Relaxed surfaces of Ti4TaB6 (Amm2)

Miller indices refer to the conventional cell with roughly a = 3.3 Å, b = 3.1 Å, c = 22.3 Å. A slab's termination, or an adsorbate's site, needn't be the most stable one. Unless it was free, the lattice is the bulk crystal's, which may come from another functional.

A (001) slab (6 B, 1 Ta and 4 Ti atoms), relaxed in r2SCAN with the first 3 atoms held:
11
Lattice="3.0501 0 0 0 3.2689 0 0 0 24.2913" pbc="T T F"
Ti 0 0 11.776
B 1.525 1.634 12.496
B 0 1.634 13.427
Ti 0 1.634 7.501
B 1.525 0 8.206
B 0 0 9.162
Ta 1.525 1.634 9.947
Ti 1.525 0 14.308
B 0 1.634 15.188
B 1.525 1.634 16.09
Ti 0 0 16.78
